Relaxed structures from a DFT study of these cases:
- a 2-atom Sb cluster on Ru(0001)
- a single Sb adatom on Ru(0001)
- a 3-atom Sb cluster on Ru(0001)
- a 4-atom Sb cluster on Ru(0001)
- a 5-atom Sb cluster on Ru(0001)
- a 6-atom Sb cluster on Ru(0001)

They can include metastable forms and reference structures, such as a clean host or a free molecule. Learned potentials proposed many of the starting structures, and made any amorphous part.

A slab (Ru64Sb4), relaxed in r2SCAN+rVV10 with the first 32 atoms held:
68
Lattice="10.7864 0 0 5.3932 9.3413 0 0 0 24.9" pbc="T T F"
Ru 0 0 2
Ru 2.697 0 2
Ru 5.393 0 2
Ru 8.09 0 2
Ru 1.348 2.335 2
Ru 4.045 2.335 2
Ru 6.742 2.335 2
Ru 9.438 2.335 2
Ru 2.697 4.671 2
Ru 5.393 4.671 2
Ru 8.09 4.671 2
Ru 10.786 4.671 2
Ru 4.045 7.006 2
Ru 6.742 7.006 2
Ru 9.438 7.006 2
Ru 12.135 7.006 2
Ru 2.697 1.557 4.127
Ru 5.393 1.557 4.127
Ru 8.09 1.557 4.127
Ru 10.786 1.557 4.127
Ru 4.045 3.892 4.127
Ru 6.742 3.892 4.127
Ru 9.438 3.892 4.127
Ru 12.135 3.892 4.127
Ru 5.393 6.228 4.127
Ru 8.09 6.228 4.127
Ru 10.786 6.228 4.127
Ru 13.483 6.228 4.127
Ru 6.742 8.563 4.127
Ru 9.438 8.563 4.127
Ru 12.135 8.563 4.127
Ru 14.831 8.563 4.127
Ru 0.007 0.001 6.211
Ru 2.702 0.004 6.227
Ru 5.393 0.003 6.226
Ru 8.084 0.009 6.243
Ru 1.347 2.329 6.25
Ru 4.04 2.334 6.244
Ru 2.715 4.666 6.222
Ru 5.391 4.666 6.21
Ru 8.081 4.679 6.229
Ru 10.787 4.681 6.243
Ru 12.132 7.003 6.25
Ru 6.745 2.337 6.253
Ru 9.437 2.328 6.253
Ru 4.044 6.997 6.26
Ru 6.738 7.009 6.254
Ru 9.436 7.009 6.258
Ru 2.714 1.535 8.304
Ru 5.393 1.566 8.295
Ru 8.071 1.576 8.321
Ru 10.788 1.558 8.34
Ru 4.099 3.865 8.331
Ru 6.738 3.881 8.291
Ru 9.426 3.917 8.322
Ru 12.108 3.877 8.345
Ru 5.419 6.21 8.345
Ru 8.101 6.22 8.307
Ru 10.752 6.249 8.319
Ru 6.759 8.595 8.309
Ru 9.441 8.558 8.291
Ru 12.11 8.584 8.315
Ru 13.463 6.241 8.374
Ru 14.841 8.556 8.355
Sb 10.665 3.087 10.493
Sb 2.813 4.554 10.497
Sb 5.647 7.725 10.5
Sb 13.327 7.866 10.525

A slab (Ru64Sb4), relaxed in r2SCAN+rVV10 with the first 32 atoms held:
68
Lattice="10.7864 0 0 5.3932 9.3413 0 0 0 24.9" pbc="T T F"
Ru 0 0 2
Ru 2.697 0 2
Ru 5.393 0 2
Ru 8.09 0 2
Ru 1.348 2.335 2
Ru 4.045 2.335 2
Ru 6.742 2.335 2
Ru 9.438 2.335 2
Ru 2.697 4.671 2
Ru 5.393 4.671 2
Ru 8.09 4.671 2
Ru 10.786 4.671 2
Ru 4.045 7.006 2
Ru 6.742 7.006 2
Ru 9.438 7.006 2
Ru 12.135 7.006 2
Ru 2.697 1.557 4.127
Ru 5.393 1.557 4.127
Ru 8.09 1.557 4.127
Ru 10.786 1.557 4.127
Ru 4.045 3.892 4.127
Ru 6.742 3.892 4.127
Ru 9.438 3.892 4.127
Ru 12.135 3.892 4.127
Ru 5.393 6.228 4.127
Ru 8.09 6.228 4.127
Ru 10.786 6.228 4.127
Ru 13.483 6.228 4.127
Ru 6.742 8.563 4.127
Ru 9.438 8.563 4.127
Ru 12.135 8.563 4.127
Ru 14.831 8.563 4.127
Ru 0.012 0.013 6.231
Ru 2.689 0.013 6.231
Ru 5.381 4.674 6.231
Ru 8.107 4.675 6.231
Ru 4.042 6.994 6.231
Ru 6.744 7.008 6.222
Ru 9.446 6.994 6.231
Ru 5.41 0.01 6.26
Ru 8.078 0.01 6.259
Ru 1.351 2.335 6.263
Ru 4.049 2.336 6.251
Ru 6.744 2.321 6.26
Ru 9.44 2.337 6.251
Ru 2.701 4.673 6.262
Ru 10.788 4.673 6.262
Ru 12.137 7.01 6.251
Ru 2.676 1.563 8.303
Ru 10.812 1.563 8.303
Ru 4.031 3.912 8.303
Ru 9.456 3.912 8.303
Ru 12.136 3.893 8.299
Ru 6.744 3.986 8.278
Ru 5.404 6.234 8.281
Ru 8.084 6.233 8.281
Ru 10.782 6.207 8.303
Ru 13.493 6.206 8.303
Ru 9.361 8.519 8.278
Ru 14.912 8.517 8.278
Ru 6.744 8.555 8.281
Ru 5.357 1.581 8.445
Ru 8.13 1.583 8.444
Ru 12.139 8.521 8.444
Sb 6.74 2.686 10.485
Sb 10.489 9.165 10.483
Sb 13.793 9.175 10.483
Sb 6.746 0.77 12.661

A slab (Ru64Sb4), relaxed in RPBE with the first 32 atoms held:
68
Lattice="10.9376 0 0 5.4688 9.4723 0 0 0 25.2491" pbc="T T F"
Ru 0 0 2.028
Ru 2.735 0 2.028
Ru 5.469 0 2.028
Ru 8.203 0 2.028
Ru 1.367 2.368 2.028
Ru 4.102 2.368 2.028
Ru 6.837 2.368 2.028
Ru 9.57 2.368 2.028
Ru 2.735 4.737 2.028
Ru 5.469 4.737 2.028
Ru 8.203 4.737 2.028
Ru 10.937 4.737 2.028
Ru 4.102 7.104 2.028
Ru 6.836 7.104 2.028
Ru 9.57 7.104 2.028
Ru 12.305 7.104 2.028
Ru 2.735 1.579 4.185
Ru 5.469 1.579 4.185
Ru 8.203 1.579 4.185
Ru 10.937 1.579 4.185
Ru 4.102 3.947 4.185
Ru 6.836 3.947 4.185
Ru 9.57 3.947 4.185
Ru 12.305 3.947 4.185
Ru 5.469 6.315 4.185
Ru 8.203 6.315 4.185
Ru 10.937 6.315 4.185
Ru 13.672 6.315 4.185
Ru 6.837 8.683 4.185
Ru 9.57 8.683 4.185
Ru 12.305 8.683 4.185
Ru 15.039 8.683 4.185
Ru 0.002 -0.001 6.329
Ru 1.373 2.364 6.329
Ru 4.101 2.366 6.31
Ru 6.838 2.365 6.338
Ru 9.564 2.373 6.301
Ru 5.471 4.744 6.343
Ru 8.215 4.744 6.324
Ru 10.943 4.729 6.34
Ru 13.662 4.74 6.326
Ru 4.102 7.103 6.325
Ru 6.834 7.096 6.33
Ru 9.569 7.102 6.338
Ru 12.306 7.105 6.33
Ru 8.206 9.469 6.327
Ru 10.938 9.464 6.311
Ru 13.668 9.467 6.332
Ru 5.461 1.562 8.428
Ru 8.217 1.554 8.413
Ru 10.869 1.56 8.427
Ru 9.597 3.924 8.446
Ru 10.938 6.326 8.418
Ru 5.463 6.355 8.418
Ru 8.2 6.389 8.45
Ru 13.671 6.376 8.436
Ru 6.836 8.671 8.413
Ru 9.575 8.678 8.411
Ru 12.305 8.686 8.409
Ru 15.038 8.682 8.41
Ru 2.768 1.535 8.457
Ru 4.122 3.942 8.474
Ru 6.821 3.931 8.466
Ru 12.28 3.929 8.51
Sb 1.313 2.038 10.625
Sb 8.33 4.83 10.605
Sb 5.481 3.022 10.659
Sb 13.652 4.93 10.655

A slab (Ru64Sb4), relaxed in PBEsol with the first 32 atoms held:
68
Lattice="10.7644 0 0 5.3822 9.3222 0 0 0 24.8492" pbc="T T F"
Ru 0 0 1.996
Ru 2.692 0 1.996
Ru 5.382 0 1.996
Ru 8.073 0 1.996
Ru 1.345 2.33 1.996
Ru 4.037 2.33 1.996
Ru 6.728 2.33 1.996
Ru 9.419 2.33 1.996
Ru 2.692 4.662 1.996
Ru 5.382 4.662 1.996
Ru 8.073 4.662 1.996
Ru 10.764 4.662 1.996
Ru 4.037 6.992 1.996
Ru 6.728 6.992 1.996
Ru 9.419 6.992 1.996
Ru 12.11 6.992 1.996
Ru 2.692 1.554 4.119
Ru 5.382 1.554 4.119
Ru 8.073 1.554 4.119
Ru 10.764 1.554 4.119
Ru 4.037 3.884 4.119
Ru 6.728 3.884 4.119
Ru 9.419 3.884 4.119
Ru 12.11 3.884 4.119
Ru 5.382 6.215 4.119
Ru 8.073 6.215 4.119
Ru 10.764 6.215 4.119
Ru 13.456 6.215 4.119
Ru 6.728 8.546 4.119
Ru 9.419 8.546 4.119
Ru 12.11 8.546 4.119
Ru 14.801 8.546 4.119
Ru 0.002 -0.001 6.23
Ru 1.351 2.326 6.23
Ru 4.036 2.329 6.211
Ru 6.729 2.328 6.238
Ru 9.412 2.335 6.203
Ru 5.384 4.669 6.244
Ru 8.085 4.669 6.225
Ru 10.769 4.654 6.24
Ru 13.446 4.665 6.227
Ru 4.037 6.99 6.226
Ru 6.726 6.984 6.231
Ru 9.418 6.99 6.239
Ru 12.111 6.992 6.231
Ru 8.076 9.319 6.228
Ru 10.765 9.315 6.213
Ru 13.451 9.317 6.233
Ru 2.724 1.511 8.328
Ru 5.374 1.537 8.3
Ru 8.087 1.529 8.285
Ru 10.697 1.535 8.299
Ru 4.057 3.88 8.345
Ru 6.713 3.869 8.337
Ru 9.445 3.862 8.317
Ru 10.765 6.225 8.29
Ru 5.377 6.254 8.29
Ru 8.07 6.288 8.321
Ru 13.455 6.275 8.308
Ru 6.728 8.534 8.285
Ru 9.424 8.541 8.283
Ru 12.11 8.549 8.282
Ru 14.8 8.545 8.282
Ru 12.085 3.867 8.38
Sb 8.198 4.754 10.442
Sb 1.293 2.006 10.462
Sb 5.394 2.975 10.495
Sb 13.435 4.852 10.491

A slab (Ru64Sb4), relaxed in RPBE with the first 32 atoms held:
68
Lattice="10.9376 0 0 5.4688 9.4723 0 0 0 25.2491" pbc="T T F"
Ru 0 0 2.028
Ru 2.735 0 2.028
Ru 5.469 0 2.028
Ru 8.203 0 2.028
Ru 1.367 2.368 2.028
Ru 4.102 2.368 2.028
Ru 6.837 2.368 2.028
Ru 9.57 2.368 2.028
Ru 2.735 4.737 2.028
Ru 5.469 4.737 2.028
Ru 8.203 4.737 2.028
Ru 10.937 4.737 2.028
Ru 4.102 7.104 2.028
Ru 6.836 7.104 2.028
Ru 9.57 7.104 2.028
Ru 12.305 7.104 2.028
Ru 2.735 1.579 4.185
Ru 5.469 1.579 4.185
Ru 8.203 1.579 4.185
Ru 10.937 1.579 4.185
Ru 4.102 3.947 4.185
Ru 6.836 3.947 4.185
Ru 9.57 3.947 4.185
Ru 12.305 3.947 4.185
Ru 5.469 6.315 4.185
Ru 8.203 6.315 4.185
Ru 10.937 6.315 4.185
Ru 13.672 6.315 4.185
Ru 6.837 8.683 4.185
Ru 9.57 8.683 4.185
Ru 12.305 8.683 4.185
Ru 15.039 8.683 4.185
Ru 0.008 0.011 6.319
Ru 2.725 0.011 6.319
Ru 5.483 0.008 6.345
Ru 8.187 0.008 6.345
Ru 1.366 2.366 6.348
Ru 4.101 2.367 6.338
Ru 6.835 2.35 6.346
Ru 9.569 2.367 6.338
Ru 2.735 4.737 6.348
Ru 5.454 4.738 6.319
Ru 8.216 4.738 6.319
Ru 10.935 4.737 6.348
Ru 4.095 7.091 6.318
Ru 6.835 7.104 6.309
Ru 9.575 7.091 6.319
Ru 12.304 7.105 6.338
Ru 2.71 1.583 8.415
Ru 10.961 1.584 8.415
Ru 12.304 3.946 8.411
Ru 4.085 3.964 8.415
Ru 6.836 4.037 8.396
Ru 9.586 3.965 8.415
Ru 5.478 6.32 8.394
Ru 8.192 6.32 8.394
Ru 10.93 6.291 8.415
Ru 13.679 6.291 8.415
Ru 9.491 8.637 8.396
Ru 15.117 8.637 8.395
Ru 6.835 8.671 8.394
Ru 5.431 1.599 8.559
Ru 8.239 1.601 8.559
Ru 12.305 8.64 8.559
Sb 6.831 2.708 10.642
Sb 10.643 9.299 10.641
Sb 13.969 9.306 10.641
Sb 6.836 0.78 12.886

A slab (Ru64Sb4), relaxed in PBEsol with the first 32 atoms held:
68
Lattice="10.7644 0 0 5.3822 9.3222 0 0 0 24.8492" pbc="T T F"
Ru 0 0 1.996
Ru 2.692 0 1.996
Ru 5.382 0 1.996
Ru 8.073 0 1.996
Ru 1.345 2.33 1.996
Ru 4.037 2.33 1.996
Ru 6.728 2.33 1.996
Ru 9.419 2.33 1.996
Ru 2.692 4.662 1.996
Ru 5.382 4.662 1.996
Ru 8.073 4.662 1.996
Ru 10.764 4.662 1.996
Ru 4.037 6.992 1.996
Ru 6.728 6.992 1.996
Ru 9.419 6.992 1.996
Ru 12.11 6.992 1.996
Ru 2.692 1.554 4.119
Ru 5.382 1.554 4.119
Ru 8.073 1.554 4.119
Ru 10.764 1.554 4.119
Ru 4.037 3.884 4.119
Ru 6.728 3.884 4.119
Ru 9.419 3.884 4.119
Ru 12.11 3.884 4.119
Ru 5.382 6.215 4.119
Ru 8.073 6.215 4.119
Ru 10.764 6.215 4.119
Ru 13.456 6.215 4.119
Ru 6.728 8.546 4.119
Ru 9.419 8.546 4.119
Ru 12.11 8.546 4.119
Ru 14.801 8.546 4.119
Ru 0.008 0.01 6.22
Ru 2.681 0.01 6.22
Ru 5.395 0.007 6.244
Ru 8.059 0.007 6.244
Ru 1.345 2.328 6.249
Ru 4.035 2.33 6.237
Ru 6.726 2.314 6.245
Ru 9.418 2.33 6.237
Ru 2.692 4.662 6.249
Ru 5.368 4.663 6.22
Ru 8.086 4.663 6.22
Ru 10.761 4.662 6.249
Ru 4.031 6.978 6.22
Ru 6.727 6.991 6.212
Ru 9.423 6.978 6.22
Ru 12.109 6.991 6.237
Ru 2.667 1.559 8.289
Ru 10.786 1.559 8.289
Ru 4.02 3.901 8.289
Ru 9.434 3.901 8.289
Ru 12.109 3.884 8.286
Ru 6.727 3.974 8.268
Ru 5.391 6.22 8.269
Ru 8.062 6.22 8.27
Ru 10.757 6.192 8.29
Ru 13.461 6.192 8.289
Ru 6.727 8.534 8.27
Ru 9.34 8.5 8.268
Ru 14.878 8.499 8.267
Ru 5.346 1.573 8.415
Ru 8.107 1.575 8.415
Ru 12.11 8.504 8.415
Sb 6.723 2.665 10.467
Sb 10.474 9.151 10.466
Sb 13.748 9.158 10.466
Sb 6.728 0.768 12.661

A slab (Ru64Sb5), relaxed in r2SCAN+rVV10 with the first 32 atoms held:
69
Lattice="10.7864 0 0 5.3932 9.3413 0 0 0 24.9" pbc="T T F"
Ru 0 0 2
Ru 2.697 0 2
Ru 5.393 0 2
Ru 8.09 0 2
Ru 1.348 2.335 2
Ru 4.045 2.335 2
Ru 6.742 2.335 2
Ru 9.438 2.335 2
Ru 2.697 4.671 2
Ru 5.393 4.671 2
Ru 8.09 4.671 2
Ru 10.786 4.671 2
Ru 4.045 7.006 2
Ru 6.742 7.006 2
Ru 9.438 7.006 2
Ru 12.135 7.006 2
Ru 2.697 1.557 4.127
Ru 5.393 1.557 4.127
Ru 8.09 1.557 4.127
Ru 10.786 1.557 4.127
Ru 4.045 3.892 4.127
Ru 6.742 3.892 4.127
Ru 9.438 3.892 4.127
Ru 12.135 3.892 4.127
Ru 5.393 6.228 4.127
Ru 8.09 6.228 4.127
Ru 10.786 6.228 4.127
Ru 13.483 6.228 4.127
Ru 6.742 8.563 4.127
Ru 9.438 8.563 4.127
Ru 12.135 8.563 4.127
Ru 14.831 8.563 4.127
Ru 0.008 0.001 6.236
Ru 4.045 2.343 6.23
Ru 6.751 2.34 6.234
Ru 9.446 2.34 6.225
Ru 12.125 2.327 6.223
Ru 2.703 4.665 6.235
Ru 5.386 4.671 6.24
Ru 4.051 7.008 6.218
Ru 6.755 7.001 6.237
Ru 9.434 7.006 6.205
Ru 13.479 9.335 6.239
Ru 2.696 0.003 6.253
Ru 8.086 4.675 6.262
Ru 10.791 4.671 6.256
Ru 12.128 7.002 6.255
Ru 10.791 9.333 6.254
Ru 8.142 1.527 8.313
Ru 10.737 1.523 8.33
Ru 4.047 3.899 8.343
Ru 9.428 3.894 8.31
Ru 8.103 6.236 8.295
Ru 10.759 6.233 8.322
Ru 13.486 6.234 8.324
Ru 5.398 6.295 8.31
Ru 6.728 8.547 8.302
Ru 9.438 8.54 8.316
Ru 12.163 8.555 8.315
Ru 14.834 8.574 8.289
Ru 5.381 1.543 8.368
Ru 2.728 1.563 8.366
Ru 6.755 3.912 8.377
Ru 12.151 3.918 8.361
Sb 4.052 0.616 10.515
Sb 6.965 2.252 10.51
Sb 11.975 2.27 10.494
Sb 5.239 4.872 10.49
Sb 12.077 5.585 10.488

A slab (Ru64Sb5), relaxed in r2SCAN+rVV10 with the first 32 atoms held:
69
Lattice="10.7864 0 0 5.3932 9.3413 0 0 0 24.9" pbc="T T F"
Ru 0 0 2
Ru 2.697 0 2
Ru 5.393 0 2
Ru 8.09 0 2
Ru 1.348 2.335 2
Ru 4.045 2.335 2
Ru 6.742 2.335 2
Ru 9.438 2.335 2
Ru 2.697 4.671 2
Ru 5.393 4.671 2
Ru 8.09 4.671 2
Ru 10.786 4.671 2
Ru 4.045 7.006 2
Ru 6.742 7.006 2
Ru 9.438 7.006 2
Ru 12.135 7.006 2
Ru 2.697 1.557 4.127
Ru 5.393 1.557 4.127
Ru 8.09 1.557 4.127
Ru 10.786 1.557 4.127
Ru 4.045 3.892 4.127
Ru 6.742 3.892 4.127
Ru 9.438 3.892 4.127
Ru 12.135 3.892 4.127
Ru 5.393 6.228 4.127
Ru 8.09 6.228 4.127
Ru 10.786 6.228 4.127
Ru 13.483 6.228 4.127
Ru 6.742 8.563 4.127
Ru 9.438 8.563 4.127
Ru 12.135 8.563 4.127
Ru 14.831 8.563 4.127
Ru 2.712 0.007 6.248
Ru 5.397 0.001 6.221
Ru 10.784 0.01 6.244
Ru 4.049 2.348 6.226
Ru 9.441 2.34 6.204
Ru 2.696 4.663 6.228
Ru 5.403 4.669 6.242
Ru 8.099 4.661 6.225
Ru 4.054 7.019 6.239
Ru 6.746 7 6.234
Ru 9.439 7.013 6.23
Ru 12.129 6.994 6.238
Ru 1.353 2.333 6.257
Ru 6.741 2.339 6.256
Ru 10.785 4.673 6.253
Ru 13.494 9.339 6.259
Ru 8.108 1.573 8.319
Ru 10.76 1.571 8.311
Ru 6.756 3.913 8.303
Ru 9.444 3.893 8.289
Ru 12.122 3.908 8.314
Ru 4.054 3.954 8.328
Ru 5.378 6.225 8.3
Ru 8.076 6.198 8.307
Ru 13.553 6.198 8.319
Ru 14.845 8.549 8.319
Ru 9.436 8.553 8.329
Ru 5.412 1.534 8.37
Ru 2.685 1.558 8.383
Ru 10.751 6.2 8.351
Ru 6.751 8.557 8.351
Ru 12.13 8.58 8.361
Sb 6.893 0.817 10.516
Sb 1.174 0.865 10.524
Sb 4.066 2.529 10.501
Sb 12.222 6.802 10.463
Sb 8.3 7.604 10.501

A slab (Ru64Sb5), relaxed in r2SCAN+rVV10 with the first 32 atoms held:
69
Lattice="10.7864 0 0 5.3932 9.3413 0 0 0 24.9" pbc="T T F"
Ru 0 0 2
Ru 2.697 0 2
Ru 5.393 0 2
Ru 8.09 0 2
Ru 1.348 2.335 2
Ru 4.045 2.335 2
Ru 6.742 2.335 2
Ru 9.438 2.335 2
Ru 2.697 4.671 2
Ru 5.393 4.671 2
Ru 8.09 4.671 2
Ru 10.786 4.671 2
Ru 4.045 7.006 2
Ru 6.742 7.006 2
Ru 9.438 7.006 2
Ru 12.135 7.006 2
Ru 2.697 1.557 4.127
Ru 5.393 1.557 4.127
Ru 8.09 1.557 4.127
Ru 10.786 1.557 4.127
Ru 4.045 3.892 4.127
Ru 6.742 3.892 4.127
Ru 9.438 3.892 4.127
Ru 12.135 3.892 4.127
Ru 5.393 6.228 4.127
Ru 8.09 6.228 4.127
Ru 10.786 6.228 4.127
Ru 13.483 6.228 4.127
Ru 6.742 8.563 4.127
Ru 9.438 8.563 4.127
Ru 12.135 8.563 4.127
Ru 14.831 8.563 4.127
Ru 2.706 0.005 6.242
Ru 1.358 2.34 6.237
Ru 4.039 2.328 6.234
Ru 9.434 2.341 6.245
Ru 5.404 4.671 6.249
Ru 8.094 4.665 6.245
Ru 10.785 4.67 6.242
Ru 13.472 4.674 6.228
Ru 6.73 7.001 6.232
Ru 9.447 7.012 6.237
Ru 12.132 6.994 6.227
Ru 10.777 9.34 6.233
Ru 16.17 9.334 6.232
Ru 8.096 0.011 6.251
Ru 6.755 2.343 6.288
Ru 4.044 7.006 6.253
Ru 2.683 1.53 8.302
Ru 10.86 1.507 8.291
Ru 3.991 3.923 8.284
Ru 12.139 3.9 8.29
Ru 10.795 6.228 8.29
Ru 13.479 6.224 8.282
Ru 5.375 6.259 8.299
Ru 8.085 6.316 8.292
Ru 12.138 8.5 8.283
Ru 14.849 8.532 8.3
Ru 6.75 8.567 8.285
Ru 9.407 8.564 8.303
Ru 8.089 1.516 8.425
Ru 5.385 1.553 8.404
Ru 6.706 3.912 8.422
Ru 9.46 3.906 8.431
Sb 6.686 0.466 10.522
Sb 9.767 2.235 10.506
Sb 5.112 3.231 10.522
Sb 8.151 4.997 10.506
Sb 7.463 2.719 12.308

A slab (Ru64Sb5), relaxed in RPBE with the first 32 atoms held:
69
Lattice="10.9376 0 0 5.4688 9.4723 0 0 0 25.2491" pbc="T T F"
Ru 0 0 2.028
Ru 2.735 0 2.028
Ru 5.469 0 2.028
Ru 8.203 0 2.028
Ru 1.367 2.368 2.028
Ru 4.102 2.368 2.028
Ru 6.837 2.368 2.028
Ru 9.57 2.368 2.028
Ru 2.735 4.737 2.028
Ru 5.469 4.737 2.028
Ru 8.203 4.737 2.028
Ru 10.937 4.737 2.028
Ru 4.102 7.104 2.028
Ru 6.836 7.104 2.028
Ru 9.57 7.104 2.028
Ru 12.305 7.104 2.028
Ru 2.735 1.579 4.185
Ru 5.469 1.579 4.185
Ru 8.203 1.579 4.185
Ru 10.937 1.579 4.185
Ru 4.102 3.947 4.185
Ru 6.836 3.947 4.185
Ru 9.57 3.947 4.185
Ru 12.305 3.947 4.185
Ru 5.469 6.315 4.185
Ru 8.203 6.315 4.185
Ru 10.937 6.315 4.185
Ru 13.672 6.315 4.185
Ru 6.837 8.683 4.185
Ru 9.57 8.683 4.185
Ru 12.305 8.683 4.185
Ru 15.039 8.683 4.185
Ru 0.008 0.001 6.322
Ru 2.734 0.003 6.34
Ru 4.101 2.375 6.316
Ru 6.845 2.373 6.321
Ru 9.578 2.373 6.312
Ru 12.295 2.359 6.31
Ru 2.741 4.73 6.322
Ru 5.461 4.737 6.326
Ru 8.199 4.74 6.349
Ru 10.943 4.737 6.343
Ru 4.108 7.106 6.304
Ru 6.85 7.099 6.324
Ru 9.566 7.104 6.291
Ru 12.298 7.1 6.341
Ru 10.943 9.464 6.341
Ru 13.669 9.466 6.325
Ru 8.256 1.549 8.426
Ru 10.888 1.544 8.444
Ru 9.56 3.949 8.423
Ru 8.217 6.323 8.408
Ru 10.909 6.321 8.435
Ru 13.675 6.322 8.438
Ru 5.474 6.384 8.423
Ru 6.822 8.667 8.415
Ru 9.57 8.659 8.429
Ru 12.333 8.675 8.428
Ru 15.042 8.694 8.402
Ru 2.766 1.585 8.479
Ru 5.457 1.565 8.482
Ru 4.104 3.954 8.457
Ru 6.85 3.967 8.491
Ru 12.322 3.973 8.475
Sb 12.142 2.302 10.638
Sb 5.312 4.94 10.634
Sb 12.247 5.664 10.632
Sb 4.109 0.625 10.659
Sb 7.062 2.284 10.654

A slab (Ru64Sb5), relaxed in PBEsol with the first 32 atoms held:
69
Lattice="10.7644 0 0 5.3822 9.3222 0 0 0 24.8492" pbc="T T F"
Ru 0 0 1.996
Ru 2.692 0 1.996
Ru 5.382 0 1.996
Ru 8.073 0 1.996
Ru 1.345 2.33 1.996
Ru 4.037 2.33 1.996
Ru 6.728 2.33 1.996
Ru 9.419 2.33 1.996
Ru 2.692 4.662 1.996
Ru 5.382 4.662 1.996
Ru 8.073 4.662 1.996
Ru 10.764 4.662 1.996
Ru 4.037 6.992 1.996
Ru 6.728 6.992 1.996
Ru 9.419 6.992 1.996
Ru 12.11 6.992 1.996
Ru 2.692 1.554 4.119
Ru 5.382 1.554 4.119
Ru 8.073 1.554 4.119
Ru 10.764 1.554 4.119
Ru 4.037 3.884 4.119
Ru 6.728 3.884 4.119
Ru 9.419 3.884 4.119
Ru 12.11 3.884 4.119
Ru 5.382 6.215 4.119
Ru 8.073 6.215 4.119
Ru 10.764 6.215 4.119
Ru 13.456 6.215 4.119
Ru 6.728 8.546 4.119
Ru 9.419 8.546 4.119
Ru 12.11 8.546 4.119
Ru 14.801 8.546 4.119
Ru 4.034 2.336 6.215
Ru 6.735 2.334 6.221
Ru 9.423 2.336 6.218
Ru 12.098 2.321 6.208
Ru 2.695 4.656 6.221
Ru 5.372 4.66 6.225
Ru 10.762 4.66 6.243
Ru 4.04 6.994 6.208
Ru 6.739 6.988 6.226
Ru 9.414 6.989 6.198
Ru 12.102 6.99 6.242
Ru 5.388 9.321 6.225
Ru 8.069 9.321 6.239
Ru 10.768 9.311 6.24
Ru 13.448 9.314 6.229
Ru 8.068 4.663 6.25
Ru 5.368 1.541 8.337
Ru 8.12 1.524 8.302
Ru 10.717 1.52 8.315
Ru 2.717 1.557 8.337
Ru 4.03 3.885 8.324
Ru 9.404 3.886 8.303
Ru 12.122 3.905 8.329
Ru 8.084 6.221 8.284
Ru 10.737 6.219 8.312
Ru 13.46 6.223 8.31
Ru 5.386 6.278 8.295
Ru 6.712 8.528 8.292
Ru 9.416 8.521 8.304
Ru 12.134 8.537 8.306
Ru 14.801 8.556 8.277
Ru 6.734 3.906 8.357
Sb 4.044 0.641 10.492
Sb 6.918 2.249 10.488
Sb 11.969 2.277 10.472
Sb 5.196 4.852 10.47
Sb 12.072 5.538 10.468

A slab (Ru64Sb5), relaxed in RPBE with the first 32 atoms held:
69
Lattice="10.9376 0 0 5.4688 9.4723 0 0 0 25.2491" pbc="T T F"
Ru 0 0 2.028
Ru 2.735 0 2.028
Ru 5.469 0 2.028
Ru 8.203 0 2.028
Ru 1.367 2.368 2.028
Ru 4.102 2.368 2.028
Ru 6.837 2.368 2.028
Ru 9.57 2.368 2.028
Ru 2.735 4.737 2.028
Ru 5.469 4.737 2.028
Ru 8.203 4.737 2.028
Ru 10.937 4.737 2.028
Ru 4.102 7.104 2.028
Ru 6.836 7.104 2.028
Ru 9.57 7.104 2.028
Ru 12.305 7.104 2.028
Ru 2.735 1.579 4.185
Ru 5.469 1.579 4.185
Ru 8.203 1.579 4.185
Ru 10.937 1.579 4.185
Ru 4.102 3.947 4.185
Ru 6.836 3.947 4.185
Ru 9.57 3.947 4.185
Ru 12.305 3.947 4.185
Ru 5.469 6.315 4.185
Ru 8.203 6.315 4.185
Ru 10.937 6.315 4.185
Ru 13.672 6.315 4.185
Ru 6.837 8.683 4.185
Ru 9.57 8.683 4.185
Ru 12.305 8.683 4.185
Ru 15.039 8.683 4.185
Ru 2.744 0.006 6.328
Ru 8.21 0.01 6.336
Ru 1.378 2.374 6.324
Ru 4.096 2.36 6.322
Ru 9.566 2.375 6.331
Ru 5.48 4.737 6.335
Ru 8.208 4.729 6.331
Ru 10.936 4.735 6.331
Ru 13.661 4.739 6.315
Ru 4.102 7.105 6.339
Ru 6.825 7.099 6.318
Ru 9.58 7.11 6.325
Ru 12.302 7.093 6.315
Ru 10.928 9.471 6.322
Ru 16.397 9.466 6.318
Ru 6.85 2.376 6.375
Ru 11.012 1.531 8.404
Ru 2.718 1.55 8.414
Ru 4.049 3.978 8.397
Ru 12.31 3.956 8.402
Ru 5.45 6.347 8.41
Ru 10.947 6.315 8.402
Ru 13.669 6.313 8.393
Ru 8.198 6.403 8.405
Ru 12.306 8.621 8.397
Ru 6.844 8.688 8.397
Ru 9.537 8.683 8.414
Ru 15.057 8.651 8.411
Ru 8.202 1.538 8.539
Ru 5.463 1.575 8.523
Ru 6.8 3.967 8.539
Ru 9.592 3.96 8.549
Sb 6.811 0.494 10.674
Sb 9.872 2.253 10.657
Sb 5.198 3.281 10.675
Sb 8.258 5.057 10.658
Sb 7.55 2.783 12.534
